Relaxed crystal structures

Ba3Fe4O12 (Im-3m), relaxed in r2SCAN:
{"group": "Im-3m", "cell": {"a": 7.737}, "sites": [["Ba", "6b", 0, 0.5, 0.5], ["Fe", "8c", 0.25, 0.25, 0.25], ["O", "24h", 0, 0.2518, 0.2518]]}

BaFeO3 (P63/mmc), relaxed in r2SCAN:
{"group": "P6_3/mmc", "cell": {"a": 5.66, "c": 9.279}, "sites": [["Ba", "2a", 0, 0, 0], ["Ba", "2c", "1/3", "2/3", 0.25], ["Fe", "4f", "1/3", "2/3", 0.6125], ["O", "6g", 0.5, 0, 0], ["O", "6h", 0.8155, 0.631, 0.25]]}

Ba2FeO4 (I4/mmm), relaxed in r2SCAN:
{"group": "I4/mmm", "cell": {"a": 4.003, "c": 13.025}, "sites": [["Ba", "4e", 0, 0, 0.3583], ["Fe", "2a", 0, 0, 0], ["O", "4c", 0, 0.5, 0], ["O", "4e", 0, 0, 0.145]]}

FeO2 (I41/amd), relaxed in r2SCAN:
{"group": "I4_1/amd", "origin": 2, "cell": {"a": 5.902, "c": 7.685}, "sites": [["Fe", "8c", 0, 0, 0], ["O", "16h", 0, 0.0275, 0.7663]]}

Ba4Fe4O11 (I4/mmm), relaxed in r2SCAN:
{"group": "I4/mmm", "cell": {"a": 7.899, "c": 8.042}, "sites": [["Ba", "8h", 0.2529, 0.2529, 0], ["Fe", "4e", 0, 0, 0.2649], ["Fe", "4d", 0, 0.5, 0.25], ["O", "2b", 0, 0, 0.5], ["O", "4c", 0, 0.5, 0], ["O", "16n", 0, 0.2348, 0.2382]]}
